Relaxed point defects in SbIn6As4Te2K (P-4m2)

Each is one defect in a periodic cell, named by the atoms that it adds and removes. Nearby atoms may have rearranged, and its site needn't be the most stable one. Unless it was free, the lattice is the bulk crystal's, which may come from another functional.

One Te vacancy (As20In30K5Sb5Te9, charge +2), relaxed in r2SCAN:
69
Lattice="8.7751 -4.3875 0 4.3875 8.7751 0 4.3875 0 23.1186" pbc="T T T"
In 2.205 -0.007 1.673
In 6.585 0 1.704
In 10.96 0.006 1.675
In 6.583 4.388 1.676
In 10.972 4.386 1.68
As 6.599 -2.205 3.21
As 2.191 2.193 3.188
As 6.562 2.205 3.209
As 10.933 2.194 3.199
As 6.612 6.58 3.197
In 4.385 6.581 4.611
In 8.8 -2.197 4.677
In 4.359 2.196 4.674
In 8.74 2.23 4.693
In 8.804 6.542 4.688
As 4.461 -0.006 6.199
As 8.705 0.004 6.201
As 4.445 4.401 6.189
As 13.107 4.372 6.189
As 8.776 4.387 6.271
In 10.963 0.476 7.384
In 6.592 8.299 7.384
In 6.582 -0.002 7.814
In 6.589 4.353 7.78
In 10.964 4.415 7.781
Te 6.828 -2.2 9.549
Te 10.932 2.161 9.547
Te 6.618 6.61 9.543
Te 6.332 2.195 9.553
K 8.771 4.383 11.707
K 4.448 -0.077 11.81
K 8.715 0.081 11.81
K 13.183 0.063 11.808
K 13.146 4.328 11.807
Te 10.97 -2.192 13.551
Te 6.582 2.21 13.654
Te 10.963 2.193 13.654
Te 6.592 6.578 13.651
Te 10.973 6.562 13.653
In 8.796 -2.191 15.39
In 4.37 2.191 15.39
In 8.77 2.201 15.433
In 13.166 2.193 15.424
In 8.784 6.571 15.432
As 4.383 0.006 16.886
As 8.784 -0.007 16.888
As 13.153 -0.011 16.886
As 8.776 4.386 16.914
As 13.175 4.396 16.885
In 6.584 0 18.375
In 10.97 0 18.391
In 6.571 4.38 18.385
In 10.982 4.392 18.385
In 15.359 4.384 18.387
As 10.973 -2.197 19.882
As 6.583 2.189 19.881
As 10.975 2.198 19.879
As 15.353 2.189 19.878
As 10.974 6.586 19.878
In 8.78 -2.186 21.374
In 13.165 -2.199 21.377
In 8.78 2.2 21.371
In 13.163 2.195 21.377
In 8.776 6.578 21.363
Sb 8.791 0.008 23.103
Sb 13.153 -0.002 23.101
Sb 8.773 4.392 23.1
Sb 13.166 4.392 23.097
Sb 8.777 8.766 23.1

One Te vacancy (As20In30K5Sb5Te9, charge -2), relaxed in r2SCAN:
69
Lattice="8.7751 -4.3875 0 4.3875 8.7751 0 4.3875 0 23.1186" pbc="T T T"
Sb 0.004 -0.001 0.004
Sb 4.381 0.004 0.009
Sb 8.784 -0.004 0.006
Sb 4.384 4.386 -0.002
Sb 8.776 4.39 0.002
In 2.189 0.011 1.782
In 6.583 0.001 1.759
In 10.976 -0.007 1.78
In 6.578 4.394 1.76
In 10.972 4.388 1.765
As 6.58 2.197 3.248
As 6.575 -2.191 3.252
As 2.191 2.196 3.274
As 10.989 2.201 3.258
As 6.554 6.578 3.258
In 8.747 -2.199 4.819
In 4.41 2.202 4.818
In 8.789 2.158 4.785
In 8.751 6.622 4.787
In 4.384 6.584 4.855
As 8.775 4.389 6.246
As 4.274 0.009 6.31
As 8.888 -0.004 6.307
As 4.253 4.381 6.327
As 13.298 4.398 6.328
In 6.583 0.003 7.596
In 6.519 4.413 7.689
In 11.032 4.361 7.688
In 10.924 -0.517 8.199
In 2.239 0.517 8.206
Te 6.785 -2.157 9.446
Te 6.383 2.158 9.454
Te 10.918 2.23 9.484
Te 6.643 6.542 9.487
K 8.783 4.386 11.257
K 4.425 -0.123 11.393
K 8.753 0.12 11.392
K 13.155 4.291 11.367
K 4.408 4.482 11.364
Te 10.973 -2.2 13.491
Te 6.595 2.201 13.585
Te 10.973 2.196 13.613
Te 6.58 6.569 13.616
Te 10.962 6.562 13.585
In 8.789 -2.197 15.307
In 4.381 2.192 15.308
In 8.778 2.196 15.363
In 13.163 2.192 15.372
In 8.776 6.571 15.362
As 4.385 0.009 16.845
As 8.78 -0.016 16.844
As 13.155 -0.019 16.853
As 8.777 4.385 16.877
As 13.172 4.403 16.853
In 6.583 -0.004 18.357
In 10.967 -0.008 18.367
In 6.574 4.38 18.37
In 10.98 4.392 18.372
In 15.36 4.392 18.368
As 10.969 -2.194 19.879
As 6.585 2.186 19.872
As 10.976 2.19 19.868
As 15.351 2.194 19.868
As 10.968 6.584 19.875
In 8.774 -2.187 21.41
In 13.167 -2.198 21.406
In 8.781 2.193 21.402
In 13.162 2.192 21.408
In 8.769 6.582 21.403

One Te vacancy (As20In30K5Sb5Te9, charge -1, atomic moments summing to 0.6 μB), relaxed in r2SCAN:
69
Lattice="8.7751 -4.3875 0 4.3875 8.7751 0 4.3875 0 23.1186" pbc="T T T"
Sb 0.005 0 0.015
Sb 4.377 0.005 0.009
Sb 8.788 -0.006 0.006
Sb 4.382 4.384 0.01
In 6.583 0.001 1.735
In 6.588 4.397 1.742
In 10.962 4.385 1.746
In 2.193 0.014 1.776
In 10.97 -0.007 1.776
As 6.546 -2.191 3.229
As 6.613 2.197 3.226
As 2.19 2.196 3.284
As 10.977 2.203 3.257
As 6.569 6.577 3.256
In 8.714 -2.203 4.767
In 4.444 2.205 4.764
In 8.789 2.175 4.789
In 4.386 6.583 4.81
In 8.754 6.604 4.788
As 4.329 0.029 6.271
As 8.832 -0.024 6.272
As 4.316 4.376 6.284
As 8.774 4.389 6.277
As 13.236 4.4 6.285
In 6.58 -0.002 7.655
In 11.021 4.293 7.724
In 6.53 4.486 7.725
In 10.952 -0.555 7.953
In 2.212 0.557 7.957
Te 10.921 2.045 9.45
Te 6.784 -2.21 9.469
Te 6.373 2.208 9.465
Te 6.628 6.729 9.456
K 8.779 4.388 11.31
K 4.447 -0.103 11.509
K 8.724 0.09 11.51
K 13.108 4.252 11.475
K 4.45 4.514 11.474
Te 10.974 -2.197 13.5
Te 6.593 2.211 13.605
Te 10.97 2.194 13.62
Te 6.586 6.58 13.623
Te 10.965 6.557 13.601
In 8.794 -2.199 15.326
In 4.377 2.194 15.329
In 8.779 2.2 15.382
In 13.164 2.194 15.381
In 8.779 6.568 15.379
As 4.386 0.008 16.854
As 8.781 -0.015 16.854
As 13.156 -0.014 16.862
As 8.778 4.385 16.89
As 13.173 4.4 16.864
In 6.584 -0.006 18.364
In 10.968 -0.007 18.373
In 6.574 4.381 18.378
In 10.981 4.392 18.381
In 15.364 4.389 18.375
As 10.974 -2.195 19.884
As 6.585 2.186 19.876
As 10.973 2.189 19.876
As 15.357 2.193 19.878
As 10.967 6.584 19.883
In 8.777 -2.185 21.403
In 13.17 -2.201 21.405
In 8.778 2.195 21.4
In 13.163 2.189 21.402
In 8.772 6.581 21.411
Sb 13.163 4.39 23.111

One As vacancy (As19In30K5Sb5Te10, charge -3), relaxed in r2SCAN:
69
Lattice="8.7751 -4.3875 0 4.3875 8.7751 0 4.3875 0 23.1186" pbc="T T T"
Sb 8.776 4.389 0.057
Sb 0.205 0.039 0.203
Sb 4.182 4.355 0.208
In 6.59 0.001 1.682
In 6.522 4.398 1.778
In 11.031 4.375 1.779
In 10.691 -0.589 2.091
In 2.471 0.577 2.08
As 10.944 2.045 3.142
As 6.606 6.728 3.146
As 6.739 -2.17 3.27
As 6.425 2.169 3.27
In 9.263 -1.967 4.514
In 3.893 1.959 4.504
In 8.747 2.196 4.664
In 4.386 6.58 4.667
In 8.806 6.577 4.663
As 4.351 4.272 6.043
As 13.199 4.496 6.048
As 4.405 -0.047 6.24
As 8.761 0.047 6.245
As 8.777 4.386 6.178
In 2.161 -0.042 7.631
In 11.006 0.04 7.634
In 6.528 4.358 7.593
In 11.023 4.413 7.6
In 6.581 0 7.717
Te 10.968 -2.195 9.434
Te 6.547 6.541 9.446
Te 6.581 -2.227 9.493
Te 6.578 2.228 9.493
Te 10.998 2.231 9.452
K 4.373 0.013 11.421
K 8.796 -0.006 11.419
K 8.775 4.382 11.436
K 13.192 4.392 11.444
K 4.368 4.388 11.454
Te 10.983 -2.189 13.634
Te 6.586 2.19 13.63
Te 10.958 2.19 13.627
Te 6.58 6.587 13.614
Te 10.978 6.577 13.614
In 8.778 -2.188 15.403
In 4.401 2.2 15.421
In 8.77 2.188 15.42
In 13.161 2.193 15.4
In 8.78 6.583 15.391
As 4.411 -0.006 16.898
As 8.771 -0.008 16.924
As 13.172 0.011 16.92
As 8.756 4.397 16.897
As 13.163 4.389 16.897
In 10.973 0.002 18.444
In 10.957 4.405 18.411
In 15.372 4.372 18.408
In 6.582 -0.004 18.472
In 6.585 4.391 18.472
As 10.986 -2.219 19.9
As 10.958 2.222 19.903
As 15.394 2.217 19.949
As 6.584 2.194 19.96
As 10.939 6.559 19.952
In 8.782 -2.212 21.424
In 13.163 2.219 21.422
In 13.137 -2.237 21.498
In 8.806 2.247 21.5
In 8.776 6.582 21.603
Sb 8.744 -0.017 23.1
Sb 13.211 0.025 23.099

One As vacancy (As19In30K5Sb5Te10, charge +1), loosely relaxed in r2SCAN:
69
Lattice="8.7751 -4.3875 0 4.3875 8.7751 0 4.3875 0 23.1186" pbc="T T T"
Sb 8.747 -0.035 0.006
Sb 8.806 4.379 0.013
Sb 4.383 8.75 0.003
Sb 4.42 -0.031 0.09
Sb 4.321 4.336 0.065
In 2.169 0.069 1.74
In 6.585 4.341 1.68
In 6.634 -0.078 1.822
In 10.876 -0.118 1.8
In 10.992 4.414 1.755
As 6.582 2.185 3.23
As 10.915 2.171 3.219
As 6.617 6.588 3.172
As 6.686 -2.262 3.386
As 2.055 2.124 3.421
In 4.398 6.151 4.456
In 4.383 2.153 4.701
In 8.775 6.553 4.719
In 8.744 2.161 4.766
In 8.725 -2.559 5.223
As 4.378 0.001 6.205
As 8.86 4.383 6.211
As 8.732 -0.046 6.254
As 4.423 4.323 6.288
In 11.27 4.651 7.402
In 2.056 0.238 7.491
In 10.931 0.135 7.72
In 6.684 4.482 7.728
In 6.559 0.102 7.776
Te 11.111 2.467 9.237
Te 6.504 6.815 9.279
Te 6.566 -2.164 9.426
Te 10.93 -2.106 9.423
Te 6.59 2.307 9.518
K 13.155 0.094 11.541
K 8.749 0.009 11.588
K 4.355 0.053 11.554
K 8.832 4.406 11.56
K 13.16 4.442 11.629
Te 10.975 -2.178 13.608
Te 6.577 2.211 13.616
Te 10.963 2.196 13.597
Te 6.588 6.582 13.59
Te 10.964 6.599 13.612
In 8.778 -2.2 15.378
In 4.39 2.183 15.384
In 8.769 2.179 15.38
In 13.166 2.173 15.367
In 8.771 6.569 15.381
As 4.384 -0.013 16.886
As 8.767 -0.013 16.889
As 13.167 -0.013 16.889
As 8.778 4.374 16.884
As 13.16 4.369 16.871
In 6.573 -0.024 18.395
In 10.967 -0.007 18.382
In 6.589 4.359 18.39
In 10.973 4.372 18.385
In 15.349 4.376 18.379
As 10.952 -2.203 19.89
As 6.596 2.164 19.913
As 10.973 2.18 19.907
As 15.357 2.175 19.89
As 10.954 6.554 19.915
In 8.763 -2.189 21.415
In 13.151 -2.225 21.383
In 8.794 2.15 21.436
In 13.174 2.176 21.403
In 8.754 6.529 21.423

One As vacancy (As19In30K5Sb5Te10, charge -1), relaxed in r2SCAN:
69
Lattice="8.7751 -4.3875 0 4.3875 8.7751 0 4.3875 0 23.1186" pbc="T T T"
Sb 4.392 8.773 0.03
Sb 4.371 0.017 0.06
Sb 8.865 0.022 0.1
Sb 4.299 4.364 0.099
Sb 8.799 4.369 0.056
In 6.612 0.001 1.741
In 6.557 4.38 1.735
In 2.171 0.069 1.818
In 10.999 4.312 1.811
In 10.969 -0.006 2.032
As 6.613 -2.214 3.205
As 6.579 2.192 3.24
As 6.551 6.592 3.205
As 2.004 2.121 3.511
As 11.153 2.26 3.506
In 8.775 6.579 4.628
In 4.378 2.138 4.757
In 8.78 2.244 4.756
In 4.707 6.785 5.142
In 8.444 -2.41 5.154
As 4.382 -0.062 6.207
As 8.728 0.028 6.226
As 4.431 4.354 6.228
As 8.78 4.443 6.208
In 6.284 8.394 7.239
In 11.252 4.761 7.258
In 6.553 0.032 7.748
In 10.966 -0.004 7.658
In 6.608 4.355 7.746
Te 10.837 -2.445 9.097
Te 11.1 2.434 9.106
Te 6.566 -2.195 9.464
Te 6.589 6.584 9.455
Te 6.578 2.194 9.558
K 8.822 -0.061 11.373
K 4.326 0.01 11.384
K 13.118 0.065 11.373
K 8.833 4.385 11.39
K 13.171 4.388 11.436
Te 10.976 -2.192 13.585
Te 6.582 2.196 13.609
Te 10.968 2.197 13.587
Te 6.589 6.57 13.605
Te 10.967 6.587 13.605
In 8.777 -2.19 15.364
In 4.394 2.197 15.371
In 8.771 2.19 15.371
In 13.167 2.195 15.366
In 8.777 6.58 15.38
As 4.386 0.004 16.891
As 8.772 -0.004 16.891
As 13.154 0.004 16.886
As 8.785 4.382 16.888
As 13.172 4.391 16.883
In 6.576 -0.012 18.413
In 10.964 0.004 18.408
In 6.582 4.387 18.39
In 10.981 4.383 18.404
In 15.362 4.4 18.414
As 10.976 -2.174 19.934
As 6.578 2.195 19.907
As 10.972 2.195 19.929
As 15.364 2.192 19.906
As 10.968 6.56 19.932
In 8.765 2.202 21.444
In 13.176 2.184 21.441
In 8.778 -2.192 21.463
In 13.177 -2.171 21.465
In 8.766 6.556 21.461

One Sb vacancy (As20In30K5Sb4Te10, charge +3), relaxed in r2SCAN:
69
Lattice="8.7751 -4.3875 0 4.3875 8.7751 0 4.3875 0 23.1186" pbc="T T T"
Sb 8.717 -0.148 0.046
Sb 4.442 4.536 0.044
In 6.452 0.012 1.723
In 10.968 0.001 1.709
In 6.711 4.378 1.716
In 2.467 0.008 2.098
In 10.694 4.385 2.096
As 6.579 2.197 3.218
As 6.578 -2.122 3.308
As 10.975 2.119 3.314
As 2.182 2.273 3.316
As 6.577 6.513 3.303
In 4.429 2.23 4.802
In 8.729 2.164 4.8
In 4.388 6.575 4.85
In 8.768 -2.183 4.852
In 8.77 6.585 4.866
As 4.392 0.032 6.269
As 8.764 0.005 6.3
As 4.399 4.388 6.301
As 8.772 4.361 6.267
As 13.164 4.39 6.275
In 2.201 0.009 7.779
In 6.569 0.005 7.798
In 10.968 0 7.789
In 6.598 4.387 7.798
In 10.965 4.381 7.778
Te 6.57 -2.201 9.505
Te 10.962 -2.194 9.513
Te 6.578 2.196 9.529
Te 10.972 2.196 9.511
Te 6.591 6.593 9.508
K 4.386 0 11.561
K 8.77 0.004 11.556
K 4.39 4.387 11.552
K 8.775 4.388 11.558
K 13.164 4.383 11.552
Te 10.965 -2.202 13.6
Te 6.573 2.199 13.622
Te 10.969 2.191 13.591
Te 6.585 6.575 13.618
Te 10.97 6.582 13.602
In 8.775 -2.198 15.329
In 4.372 2.195 15.34
In 8.783 2.2 15.327
In 13.154 2.179 15.327
In 8.785 6.574 15.337
As 4.382 -0.004 16.841
As 8.777 0.002 16.825
As 13.125 -0.002 16.848
As 8.803 4.383 16.846
As 13.15 4.377 16.825
In 6.577 4.383 18.24
In 6.583 0.003 18.266
In 10.935 0.038 18.322
In 10.993 4.346 18.323
In 15.343 4.377 18.267
As 10.893 -2.21 19.808
As 6.649 2.196 19.803
As 15.286 2.184 19.8
As 11.042 6.594 19.809
As 10.968 2.191 19.899
In 13.158 -1.918 21.027
In 8.776 6.306 21.026
In 8.776 -2.191 21.411
In 13.155 2.067 21.395
In 8.781 2.318 21.396
Sb 8.617 0.058 23.075
Sb 13.322 4.33 23.07

One Sb vacancy (As20In30K5Sb4Te10, charge -3), relaxed in r2SCAN:
69
Lattice="8.7751 -4.3875 0 4.3875 8.7751 0 4.3875 0 23.1186" pbc="T T T"
Sb 4.144 0.025 0.071
Sb 9.015 4.366 0.068
In 1.515 -0.232 1.404
In 11.646 4.622 1.399
In 6.517 -0.003 1.655
In 10.967 0.001 1.687
In 6.644 4.39 1.652
As 2.152 2.069 3.029
As 11.003 2.32 3.029
As 6.579 -2.186 3.178
As 6.578 2.194 3.166
As 6.576 6.571 3.179
In 8.803 -2.141 4.617
In 4.321 2.152 4.581
In 8.835 2.236 4.582
In 4.35 6.527 4.617
In 8.77 6.583 4.651
As 13.161 4.387 6.132
As 4.383 0.003 6.179
As 8.801 0.045 6.157
As 4.357 4.34 6.156
As 8.777 4.386 6.179
In 6.595 0.016 7.643
In 6.565 4.369 7.639
In 2.169 -0.005 7.654
In 10.967 -0.003 7.681
In 10.99 4.39 7.656
Te 6.567 6.564 9.445
Te 6.581 -2.179 9.452
Te 10.956 -2.203 9.478
Te 6.582 2.194 9.464
Te 10.974 2.198 9.475
K 8.776 4.393 11.543
K 4.385 -0.001 11.55
K 8.769 -0.005 11.576
K 4.388 4.384 11.561
K 13.166 4.388 11.571
Te 6.563 2.193 13.649
Te 10.969 2.196 13.642
Te 6.601 6.584 13.647
Te 10.984 -2.192 13.677
Te 10.959 6.575 13.672
In 8.766 2.214 15.438
In 13.171 2.175 15.434
In 8.775 -2.195 15.459
In 4.395 2.182 15.495
In 8.77 6.59 15.494
As 8.784 0.02 16.92
As 13.148 4.366 16.92
As 4.388 -0.002 16.994
As 13.197 0.014 16.967
As 8.734 4.374 16.971
In 6.634 0.041 18.5
In 10.98 0.004 18.463
In 15.301 4.346 18.497
In 10.954 4.382 18.467
In 6.576 4.388 18.605
As 10.965 -2.201 19.923
As 10.975 6.588 19.926
As 10.969 2.193 19.976
As 6.444 2.162 20.083
As 15.49 2.226 20.082
In 8.777 -2.19 21.433
In 13.209 2.119 21.481
In 8.726 2.27 21.482
In 12.918 -2.871 21.71
In 9.017 7.26 21.707
Sb 13.135 -0.254 23.054
Sb 8.799 4.643 23.051

One Sb vacancy (As20In30K5Sb4Te10, charge +1), loosely relaxed in r2SCAN:
69
Lattice="8.7751 -4.3875 0 4.3875 8.7751 0 4.3875 0 23.1186" pbc="T T T"
Sb 4.093 0.051 0.085
Sb 9.072 4.336 0.083
In 1.614 0.016 1.603
In 11.562 4.38 1.589
In 6.469 -0.023 1.678
In 10.967 0.002 1.662
In 6.693 4.415 1.671
As 6.614 -2.234 3.135
As 2.145 2.185 3.131
As 6.578 2.198 3.135
As 11.013 2.212 3.124
As 6.541 6.622 3.137
In 4.371 2.153 4.62
In 8.787 2.241 4.614
In 8.771 6.583 4.604
In 8.772 -2.132 4.68
In 4.38 6.523 4.678
As 4.397 -0.02 6.136
As 8.762 4.409 6.135
As 13.161 4.389 6.122
As 8.786 0.058 6.157
As 4.374 4.335 6.159
In 2.179 -0.017 7.638
In 10.98 4.404 7.638
In 6.588 0.018 7.654
In 10.966 0.001 7.672
In 6.575 4.373 7.654
Te 6.58 -2.184 9.414
Te 10.97 -2.212 9.416
Te 6.582 2.196 9.438
Te 10.965 2.212 9.417
Te 6.579 6.573 9.416
K 4.387 -0.007 11.561
K 8.78 -0.004 11.56
K 13.16 -0.005 11.569
K 8.774 4.391 11.566
K 13.161 4.389 11.556
Te 10.983 -2.203 13.695
Te 6.592 2.185 13.716
Te 10.964 2.189 13.68
Te 6.566 6.585 13.71
Te 10.954 6.592 13.699
In 8.776 -2.192 15.44
In 4.393 2.181 15.475
In 8.794 2.188 15.466
In 13.139 2.196 15.461
In 8.764 6.587 15.475
As 4.384 -0.002 16.987
As 8.83 -0.014 16.962
As 13.171 0.007 16.978
As 8.755 4.377 16.982
As 13.102 4.4 16.957
In 6.634 -0.004 18.425
In 15.295 4.391 18.424
In 11.009 -0.004 18.501
In 6.575 4.386 18.501
In 10.924 4.389 18.498
As 10.954 -2.242 19.976
As 6.57 2.151 19.967
As 10.969 2.194 19.998
As 15.359 2.234 19.965
As 10.984 6.626 19.975
In 13.151 -2.633 21.482
In 8.776 -2.194 21.499
In 13.181 2.117 21.474
In 8.754 2.266 21.469
In 8.781 7.004 21.47
Sb 13.1 -0.235 23.082
Sb 8.835 4.616 23.079

One Sb vacancy (As20In30K5Sb4Te10, charge -1), relaxed in r2SCAN:
69
Lattice="8.7751 -4.3875 0 4.3875 8.7751 0 4.3875 0 23.1186" pbc="T T T"
Sb 4.018 0.062 0.089
Sb 9.141 4.324 0.088
In 6.443 -0.046 1.642
In 10.965 0 1.629
In 6.714 4.435 1.638
In 1.521 0.009 1.706
In 11.642 4.379 1.704
As 6.576 2.195 3.107
As 6.587 -2.217 3.181
As 2.174 2.202 3.155
As 10.981 2.187 3.155
As 6.568 6.604 3.18
In 4.389 2.167 4.632
In 8.765 2.223 4.629
In 8.777 -2.104 4.683
In 4.378 6.49 4.682
In 8.77 6.582 4.659
As 13.162 4.387 6.116
As 4.398 -0.002 6.176
As 8.77 0.061 6.205
As 4.39 4.328 6.207
As 8.761 4.391 6.175
In 2.17 -0.002 7.643
In 10.988 4.389 7.64
In 6.574 0.013 7.695
In 10.967 0 7.692
In 6.587 4.373 7.696
Te 6.575 -2.205 9.44
Te 10.961 -2.21 9.449
Te 10.975 2.21 9.445
Te 6.575 6.591 9.443
Te 6.582 2.193 9.493
K 4.382 -0.001 11.554
K 8.78 -0.007 11.554
K 4.389 4.388 11.557
K 8.771 4.394 11.561
K 13.168 4.389 11.557
Te 10.968 2.194 13.627
Te 10.984 -2.205 13.666
Te 6.576 2.188 13.687
Te 6.582 6.585 13.681
Te 10.956 6.598 13.666
In 8.776 -2.191 15.423
In 8.793 2.202 15.429
In 13.141 2.184 15.427
In 4.384 2.174 15.475
In 8.776 6.599 15.472
As 8.834 0.004 16.913
As 13.158 0.006 16.944
As 8.775 4.381 16.943
As 13.099 4.385 16.909
As 4.386 -0.002 16.997
In 6.669 0.008 18.43
In 15.264 4.378 18.428
In 10.994 -0.002 18.491
In 6.58 4.387 18.458
In 10.941 4.389 18.49
As 10.949 -2.222 19.945
As 6.571 2.184 19.945
As 15.365 2.203 19.944
As 10.989 6.607 19.947
As 10.969 2.194 20.004
In 13.148 -2.858 21.414
In 8.789 7.24 21.413
In 8.777 -2.193 21.493
In 13.202 2.066 21.491
In 8.735 2.318 21.489
Sb 13.089 -0.356 23.038
Sb 8.843 4.739 23.038

One Sb vacancy (As20In30K5Sb4Te10, charge -2, atomic moments summing to 0.6 μB), relaxed in r2SCAN:
69
Lattice="8.7751 -4.3875 0 4.3875 8.7751 0 4.3875 0 23.1186" pbc="T T T"
Sb 4.063 0.043 0.076
Sb 9.095 4.343 0.075
In 1.521 -0.069 1.6
In 6.469 -0.034 1.645
In 6.688 4.421 1.642
In 11.639 4.455 1.598
In 10.967 -0.002 1.658
As 2.163 2.149 3.116
As 6.575 2.194 3.128
As 10.986 2.237 3.115
As 6.578 -2.205 3.184
As 6.571 6.589 3.185
In 4.364 2.162 4.615
In 8.785 2.227 4.614
In 8.78 -2.118 4.664
In 4.367 6.503 4.663
In 8.767 6.582 4.664
As 13.158 4.387 6.13
As 4.388 0.002 6.183
As 8.779 0.055 6.193
As 4.375 4.332 6.194
As 8.764 4.387 6.183
In 2.167 -0.001 7.653
In 6.578 0.014 7.678
In 10.964 0 7.692
In 6.576 4.372 7.679
In 10.984 4.389 7.653
Te 6.576 -2.193 9.452
Te 10.957 -2.206 9.467
Te 6.58 2.192 9.487
Te 10.974 2.204 9.464
Te 6.569 6.58 9.451
K 4.382 -0.001 11.555
K 8.775 -0.005 11.564
K 4.387 4.387 11.562
K 8.774 4.395 11.557
K 13.166 4.39 11.564
Te 10.97 2.195 13.631
Te 10.985 -2.2 13.664
Te 6.576 2.193 13.663
Te 6.594 6.586 13.658
Te 10.96 6.591 13.661
In 8.778 -2.193 15.432
In 8.783 2.208 15.429
In 13.159 2.181 15.425
In 4.393 2.176 15.476
In 8.776 6.597 15.475
As 8.814 0.01 16.908
As 13.177 0.009 16.944
As 8.762 4.379 16.947
As 13.123 4.378 16.907
As 4.39 -0.001 16.989
In 6.658 0.019 18.453
In 10.99 0 18.472
In 6.582 4.388 18.506
In 10.951 4.386 18.477
In 15.281 4.368 18.45
As 10.96 -2.21 19.931
As 10.982 6.597 19.934
As 6.524 2.178 19.991
As 10.971 2.192 19.987
As 15.414 2.21 19.99
In 13.077 -2.861 21.527
In 8.779 -2.193 21.459
In 13.206 2.085 21.483
In 8.733 2.299 21.481
In 8.862 7.247 21.526
Sb 13.109 -0.313 23.048
Sb 8.823 4.699 23.045

One In vacancy (As20In29K5Sb5Te10, charge -3), relaxed in r2SCAN:
69
Lattice="8.7751 -4.3875 0 4.3875 8.7751 0 4.3875 0 23.1186" pbc="T T T"
Sb 4.389 8.773 0.003
In 2.323 -0.013 1.573
In 6.434 -0.006 1.559
In 6.729 4.39 1.555
In 10.842 4.394 1.572
In 10.967 -0.005 1.651
As 6.578 -2.191 3.149
As 6.579 2.194 3.111
As 6.58 6.573 3.149
As 2.202 2.172 3.153
As 10.957 2.209 3.151
In 8.768 -2.209 4.63
In 4.399 2.222 4.627
In 8.759 2.166 4.624
In 4.389 6.593 4.629
In 8.773 6.58 4.633
As 4.393 0.012 6.163
As 8.776 -0.014 6.175
As 4.386 4.401 6.177
As 8.768 4.372 6.164
As 13.163 4.386 6.182
In 2.204 0.006 7.669
In 6.578 -0.003 7.671
In 10.967 -0.002 7.677
In 6.585 4.39 7.675
In 10.958 4.379 7.669
Te 6.57 -2.2 9.463
Te 10.967 -2.194 9.474
Te 6.582 2.191 9.469
Te 10.967 2.191 9.474
Te 6.583 6.588 9.466
K 4.387 0.002 11.639
K 8.774 0 11.642
K 13.162 0.001 11.642
K 8.779 4.394 11.643
K 13.162 4.393 11.636
Te 10.978 -2.202 13.671
Te 6.6 2.196 13.68
Te 10.968 2.195 13.678
Te 6.563 6.583 13.679
Te 10.97 6.591 13.673
In 8.78 -2.191 15.49
In 4.402 2.189 15.48
In 8.787 2.181 15.506
In 13.149 2.21 15.504
In 8.763 6.588 15.477
As 4.387 0 16.959
As 8.78 -0.008 16.981
As 13.152 -0.008 16.958
As 8.785 4.398 16.957
As 13.16 4.397 16.979
In 6.568 -0.093 18.522
In 10.987 -0.088 18.543
In 6.582 4.386 18.472
In 10.954 4.476 18.54
In 15.37 4.478 18.524
As 6.602 2.175 19.938
As 10.971 2.194 19.928
As 15.337 2.21 19.937
As 10.767 -2.195 20.101
As 11.173 6.58 20.101
In 13.1 -2.187 21.347
In 8.839 6.572 21.347
In 8.794 2.012 21.507
In 13.145 2.372 21.508
Sb 8.76 -0.477 22.854
Sb 13.182 4.859 22.854
Sb 13.139 0.043 23.094
Sb 8.796 4.339 23.094

One In vacancy (As20In29K5Sb5Te10, charge -2, atomic moments summing to 0.5 μB), relaxed in r2SCAN:
69
Lattice="8.7751 -4.3875 0 4.3875 8.7751 0 4.3875 0 23.1186" pbc="T T T"
In 2.281 -0.043 1.606
In 6.496 -0.034 1.61
In 6.667 4.416 1.608
In 10.878 4.425 1.604
In 10.967 -0.003 1.663
As 6.579 2.192 3.12
As 6.598 -2.192 3.197
As 2.203 2.163 3.153
As 10.955 2.219 3.152
As 6.56 6.573 3.197
In 4.398 2.215 4.642
In 8.76 2.17 4.641
In 8.792 -2.214 4.669
In 4.366 6.596 4.668
In 8.772 6.58 4.665
As 4.391 0.013 6.175
As 8.785 -0.009 6.185
As 4.377 4.394 6.186
As 8.769 4.372 6.176
As 13.162 4.385 6.209
In 2.206 0.002 7.692
In 6.582 -0.001 7.678
In 10.967 -0.002 7.699
In 6.58 4.39 7.681
In 10.954 4.383 7.691
Te 6.569 -2.192 9.468
Te 10.963 -2.196 9.484
Te 6.58 2.194 9.465
Te 10.966 2.193 9.484
Te 6.58 6.58 9.472
K 4.39 0.004 11.631
K 8.775 0.003 11.634
K 13.162 -0.002 11.634
K 8.778 4.393 11.638
K 13.159 4.393 11.625
Te 6.603 2.198 13.646
Te 6.567 6.582 13.648
Te 10.971 -2.194 13.657
Te 10.972 2.194 13.677
Te 10.98 6.585 13.658
In 4.407 2.192 15.445
In 8.763 6.583 15.444
In 8.782 -2.194 15.478
In 8.778 2.172 15.484
In 13.164 2.216 15.486
As 4.388 -0.001 16.925
As 13.161 -0.006 16.941
As 8.778 4.393 16.94
As 8.783 -0.012 16.984
As 13.157 4.398 16.984
In 6.555 -0.125 18.497
In 10.999 -0.119 18.524
In 6.582 4.386 18.46
In 10.941 4.505 18.524
In 15.385 4.509 18.498
As 6.598 2.149 19.911
As 10.971 2.193 19.89
As 15.342 2.236 19.911
As 10.764 -2.199 20.112
As 11.177 6.584 20.113
In 13.099 -2.165 21.322
In 8.84 6.55 21.322
In 8.792 1.957 21.427
In 13.148 2.429 21.428
Sb 8.779 -0.531 22.931
Sb 13.156 4.919 22.929
Sb 4.387 -0.002 23.096
Sb 13.147 0.106 23.074
Sb 8.787 4.28 23.074
